Relaxed surfaces of BeAl2SiN4 (I-42m)

Miller indices refer to the conventional cell with roughly a = 4.2 Å, c = 8.5 Å. A slab's termination, or an adsorbate's site, needn't be the most stable one. Unless it was free, the lattice is the bulk crystal's, which may come from another functional.

A (102) slab (10 Al, 5 Be, 20 N and 5 Si atoms), relaxed in RPBE:
40
Lattice="4.2753 0 0 0 12.0938 0 0 0 20.1051" pbc="T T F"
N 3.064 5.963 7.007
N 3.177 9.12 6.994
N 3.044 12.023 7.022
N 3.21 3.09 7.107
Al 2.272 1.574 7.218
Al 2.28 7.546 7.177
Be 2.359 4.532 7.265
Si 2.333 10.514 7.301
Al 4.234 6.039 8.434
Al 4.259 0.002 8.521
Si 4.242 3.045 8.491
N 1.016 4.46 8.494
Be 4.268 9.029 8.549
N 1.036 10.524 8.462
N 0.992 1.581 8.553
N 1.039 7.61 8.599
N 3.215 2.995 10
Al 2.116 4.551 10.01
N 3.163 8.997 10.014
N 3.215 0.031 10.105
Be 2.145 1.513 10.053
N 3.163 6.122 10.091
Si 2.105 7.56 10.053
Al 2.116 10.568 10.095
N 1.039 7.509 11.506
N 0.992 1.445 11.552
Al 4.259 3.024 11.584
N 1.036 4.596 11.643
Be 4.268 6.09 11.557
N 1.016 10.659 11.611
Si 4.242 12.074 11.614
Al 4.234 9.08 11.671
Si 2.333 4.606 12.804
Be 2.359 10.588 12.84
Al 2.272 1.452 12.887
Al 2.28 7.574 12.928
N 3.21 12.03 12.998
N 3.044 3.097 13.083
N 3.177 6 13.111
N 3.064 9.157 13.098

A (102) slab with H added as an adsorbate (20 Al, 10 Be, 1 H, 40 N and 10 Si atoms), relaxed in RPBE with the first 48 atoms held:
81
Lattice="8.5505 0 0 0 12.0938 0 0 0 20.1051" pbc="T T F"
N 3.177 9.12 5.744
N 7.452 9.12 5.744
N 3.064 5.963 5.757
N 7.339 5.963 5.757
N 3.044 12.023 5.772
N 7.319 12.023 5.772
N 3.21 3.09 5.857
N 7.486 3.09 5.857
Al 2.28 7.546 5.927
Al 6.555 7.546 5.927
Al 2.272 1.574 5.968
Al 6.547 1.574 5.968
Be 2.359 4.532 6.015
Be 6.634 4.532 6.015
Si 2.333 10.514 6.051
Si 6.609 10.514 6.051
Si 4.242 3.045 7.241
Si 8.517 3.045 7.241
N 1.016 4.46 7.244
N 5.291 4.46 7.244
Al 4.234 6.039 7.184
Al 8.509 6.039 7.184
N 1.036 10.524 7.212
N 5.312 10.524 7.212
Al 4.259 0.002 7.271
Al 8.535 0.002 7.271
N 0.992 1.581 7.303
N 5.267 1.581 7.303
N 1.039 7.61 7.349
N 5.314 7.61 7.349
Be 4.268 9.029 7.299
Be 8.544 9.029 7.299
N 3.215 2.995 8.75
N 7.49 2.995 8.75
Be 2.145 1.513 8.803
Be 6.421 1.513 8.803
Al 2.116 4.551 8.76
Al 6.391 4.551 8.76
N 3.163 6.122 8.841
N 7.438 6.122 8.841
Si 2.105 7.56 8.803
Si 6.38 7.56 8.803
N 3.163 8.997 8.764
N 7.438 8.997 8.764
Al 2.116 10.568 8.845
Al 6.391 10.568 8.845
N 3.215 0.031 8.855
N 7.49 0.031 8.855
N 0.995 1.441 10.303
N 5.258 1.436 10.32
Al 4.251 3.026 10.337
Al 8.531 3.027 10.333
Be 4.26 6.073 10.306
Be 8.527 6.072 10.309
N 1.045 7.54 10.257
N 5.31 7.506 10.269
Al 4.259 9.066 10.336
N 1.044 4.598 10.389
N 5.313 4.596 10.393
Al 8.476 9.079 10.408
N 1.012 10.647 10.365
N 5.278 10.647 10.377
Si 4.229 12.079 10.363
Si 8.506 12.087 10.358
Be 2.271 10.658 11.527
Si 2.332 4.593 11.57
Si 6.615 4.596 11.56
Be 6.649 10.59 11.588
Al 2.261 1.456 11.657
Al 6.548 1.453 11.651
Al 2.191 7.493 11.712
Al 6.576 7.548 11.681
N 7.33 3.087 11.846
N 3.186 12.003 11.758
N 7.487 12.02 11.753
N 3.052 3.086 11.855
N 3.185 6.001 11.89
N 7.484 5.991 11.855
N 3.013 9.156 11.866
N 7.332 9.151 11.863
H 3.587 9.287 12.707

A (102) slab (14 Al, 7 Be, 28 N and 7 Si atoms), relaxed in r2SCAN+rVV10:
56
Lattice="4.2149 0 0 0 11.9275 0 0 0 22.9995" pbc="T T F"
N 3.035 5.884 7.01
N 3.139 8.996 7.013
N 3 11.866 7.032
N 3.176 3.05 7.103
Al 2.233 1.567 7.192
Al 2.246 7.437 7.152
Be 2.324 4.472 7.258
Si 2.3 10.375 7.287
Al 4.192 5.952 8.414
N 1.029 10.389 8.446
Al 4.204 0.015 8.491
N 0.985 1.561 8.523
Si 4.193 3.012 8.472
N 1.021 4.402 8.487
Be 0.008 8.904 8.505
N 1.04 7.508 8.57
N 3.171 2.952 9.946
Be 2.106 1.516 10.022
Al 2.096 4.493 10.011
N 3.14 6.04 10.036
Si 2.09 7.438 10.007
N 3.11 8.884 9.976
Al 2.086 10.432 10.048
N 3.172 0.026 10.068
N 1.066 7.429 11.428
Si 4.194 0.006 11.5
N 1.001 1.43 11.458
Al 4.193 3.007 11.495
Be 4.187 5.97 11.5
Al 4.193 8.932 11.505
N 1.001 10.509 11.542
N 1.066 4.51 11.571
N 3.172 11.914 12.932
Al 2.086 1.507 12.952
N 3.11 3.055 13.024
Si 2.09 4.501 12.993
N 3.14 5.9 12.964
Al 2.096 7.447 12.988
Be 2.106 10.423 12.978
N 3.171 8.987 13.053
N 1.04 4.432 14.43
Be 0.008 3.035 14.495
N 1.021 7.538 14.512
Si 4.193 8.928 14.528
N 0.985 10.379 14.476
Al 4.204 11.924 14.508
N 1.029 1.55 14.554
Al 4.192 5.987 14.585
Si 2.3 1.564 15.713
Be 2.324 7.468 15.742
Al 2.246 4.502 15.847
Al 2.233 10.373 15.808
N 3.176 8.889 15.897
N 3 0.073 15.968
N 3.139 2.944 15.987
N 3.035 6.055 15.99

A (101) slab (12 Al, 6 Be, 24 N and 6 Si atoms), relaxed in r2SCAN+rVV10:
48
Lattice="4.2149 0 0 0 9.4323 0 0 0 25.232" pbc="T T F"
N 3.551 3.083 7.385
Be 4.096 9.216 7.444
N 0.982 8.155 7.472
Al 2.229 2.123 7.97
Al 0.112 6.649 8.026
N 3.007 0.423 8.364
N 0.945 5.159 8.42
Si 0.026 3.75 8.75
Si 2.01 8.485 8.844
N 3.056 7.157 9.256
N 1.101 2.441 9.384
Al 4.211 1.016 9.81
Al 2.102 5.607 9.754
N 3.185 4.163 10.183
N 1.025 8.927 10.218
Be 2.13 2.849 10.754
Be 4.21 7.551 10.767
N 1.076 6.188 11.239
N 3.186 1.465 11.278
Al 4.209 4.705 11.64
Al 2.094 0.012 11.678
N 3.125 7.95 12.119
N 1.026 3.235 12.161
Si 4.211 1.905 12.637
Si 2.104 6.593 12.595
N 1.018 0.548 13.113
N 3.133 5.263 13.071
Al 2.102 3.793 13.592
Al 4.201 8.486 13.554
N 3.183 2.31 13.993
N 1.078 7.033 13.954
Be 2.102 0.948 14.465
Be 0.022 5.65 14.478
N 1.078 4.335 15.049
N 3.132 9.004 15.014
Al 2.103 7.482 15.422
Al 4.209 2.891 15.478
N 3.208 6.057 15.848
N 0.949 1.342 15.976
Si 4.117 0.013 16.388
Si 2.134 4.748 16.482
N 3.053 3.339 16.812
N 0.899 8.076 16.868
Al 2.22 1.85 17.206
Al 0.121 6.375 17.262
N 3.09 0.343 17.76
N 1.443 5.415 17.847
Be 1.989 8.714 17.788

A (111) slab (16 Al, 8 Be, 32 N and 8 Si atoms), relaxed in r2SCAN+rVV10 with the first 24 atoms held:
64
Lattice="5.9608 0 0 -2.9804 8.9491 0 0 0 25.0906" pbc="T T F"
Al -1.49 5.471 10.766
Al 1.49 5.471 10.766
N 2.98 6.543 11.105
N 0 6.518 11.175
Be 0 2.986 11.469
Si 2.98 2.986 11.469
N 1.527 3.916 11.797
N 4.433 3.916 11.797
Al 1.49 0.5 12.171
Al 4.471 0.5 12.171
N 2.98 1.572 12.51
N 0 1.547 12.58
Si 0 6.964 12.874
Be 2.98 6.964 12.874
N -1.453 7.894 13.202
N 1.453 7.894 13.202
Al -1.49 4.479 13.576
Al 1.49 4.479 13.576
N 0 5.55 13.915
N 2.98 5.525 13.986
Si 0 1.993 14.279
Be 2.98 1.993 14.279
N 1.453 2.923 14.607
N 4.508 2.923 14.607
N 0 5.194 7.094
Be 0 0.008 7.506
N 1.487 0.792 7.521
N 4.474 0.792 7.521
Si 2.98 0.066 7.581
Al -1.364 6.304 7.893
Al 1.364 6.304 7.893
N 2.98 7.347 8.194
N 0 7.507 8.361
Si 0 4.159 8.538
Be 2.98 4.018 9.07
N -1.562 4.852 9.054
N 1.562 4.852 9.054
Al 1.462 1.53 9.237
Al 4.499 1.53 9.237
N 0 2.631 9.47
N 2.98 2.505 9.766
Si 2.98 7.917 10.009
Be 0 7.974 10.094
N -1.551 8.904 10.348
N 1.551 8.904 10.348
Al -1.475 8.443 14.982
Al 1.475 8.443 14.982
N 0 0.554 15.277
N 2.98 0.543 15.363
Si 2.98 5.919 15.714
Be 0 5.953 15.709
N -1.541 6.895 16.051
N 1.541 6.895 16.051
Al 1.523 3.472 16.493
Al 4.438 3.472 16.493
N 0 4.486 16.496
N 2.98 4.533 16.688
Be 0 1.265 16.89
Si 2.98 0.952 17.126
N 1.49 1.795 17.322
N 4.471 1.795 17.322
Al -1.614 7.624 17.759
Al 1.614 7.624 17.759
N 0 8.413 18.067

A (213) slab (28 Al, 14 Be, 56 N and 14 Si atoms), relaxed in r2SCAN+rVV10 with the first 42 atoms held:
112
Lattice="9.4248 0 0 -1.885 10.1578 0 0 0 24.881" pbc="T T F"
Si 4.712 2.623 10.483
Si 3.77 7.702 10.483
N 3.334 1.548 10.651
N 2.392 6.627 10.651
Al 6.597 0.346 10.875
Al 5.655 5.425 10.875
N 4.253 4.21 11.079
N 3.31 9.289 11.079
Be 7.54 3.148 11.266
Be 6.597 8.227 11.266
N 6.091 2.06 11.414
N 5.148 7.139 11.414
Al 0 0.871 11.658
Al -0.942 5.95 11.658
N 7.057 4.774 11.921
N 6.114 9.853 11.921
Si 0.942 3.673 12.049
Si 0 8.752 12.049
N -0.436 2.598 12.217
N -1.378 7.676 12.217
Al 2.827 1.396 12.44
Al 1.885 6.475 12.44
N 1.426 0.181 12.645
N 0.483 5.26 12.645
Be 3.77 4.197 12.832
Be 2.827 9.276 12.832
N 2.321 3.109 12.98
N 1.378 8.188 12.98
Al 5.655 1.92 13.223
Al 4.712 6.999 13.223
N 4.229 0.745 13.487
N 3.287 5.824 13.487
Si 6.597 4.722 13.615
Si 5.655 9.801 13.615
N 5.219 3.647 13.782
N 4.277 8.726 13.782
Al 8.482 2.445 14.006
Al 7.54 7.524 14.006
N 7.08 1.23 14.211
N 6.138 6.309 14.211
Be 0.942 0.168 14.398
Be 0 5.247 14.398
N 1.662 7.184 7.008
Al -0.144 7.735 6.967
N 7.768 6.901 7.184
N 7.371 2.233 7.438
Si 1.824 5.554 7.465
N -0.277 9.484 7.46
Si 2.762 0.497 7.621
N 0.61 4.538 7.555
Al 2.778 8.35 7.773
N 2.378 2.061 7.886
Al 3.653 3.262 7.97
Be 6.134 1.41 8.142
N 3.378 5.084 8.166
N 2.392 10.062 8.154
Al 6.751 3.72 8.433
Be 4.725 6.074 8.412
N 4.229 7.7 8.708
Al 5.668 8.863 8.707
Si 8.319 1.732 8.833
N 5.167 2.72 8.791
Si 7.538 6.661 8.804
N 6.168 5.515 8.994
N 7.12 0.4 9.103
Al 0.044 4.38 9.247
Al -0.98 9.453 9.226
N 7.088 8.221 9.566
N 0.378 1.042 9.688
Be 1.778 2.113 9.654
N 8.061 3.255 9.673
N -0.479 6.131 9.818
Al 2.814 4.879 10.139
Be 0.794 7.185 10.068
Al 1.917 9.998 10.09
N 1.423 3.712 10.337
N 0.464 8.823 10.314
N 7.037 9.27 14.539
N 7.953 4.121 14.57
Al 1.847 2.969 14.788
Al 0.899 8.008 14.795
N -0.482 6.833 15.022
N 0.446 1.763 15.063
Si 3.802 0.638 15.214
Si 2.923 5.709 15.229
N 0.517 9.762 15.325
N 1.473 4.68 15.356
Be 7.107 1.625 15.708
N 3.33 2.263 15.744
Al 4.749 3.549 15.679
N 2.377 7.333 15.714
Al 3.81 8.54 15.713
N 4.184 5.186 16.203
N 4.987 0.037 16.306
Al 7.449 4.077 16.547
Be 5.529 6.326 16.508
Al 6.498 9.038 16.47
N 6.159 2.683 16.559
N 5.143 7.92 16.668
Si -0.04 1.784 16.847
Si -1.046 6.824 16.837
N 7.941 0.731 16.89
Al 0.67 4.704 17.03
N 7.074 5.768 16.982
Al -0.248 9.729 17.013
Be 2.573 1.957 17.075
Be 1.714 6.998 17.093
N -0.431 3.352 17.298
N -1.376 8.44 17.259
Al 6.126 0.993 17.354
N 1.391 1.228 17.669
N 0.469 6.361 17.658
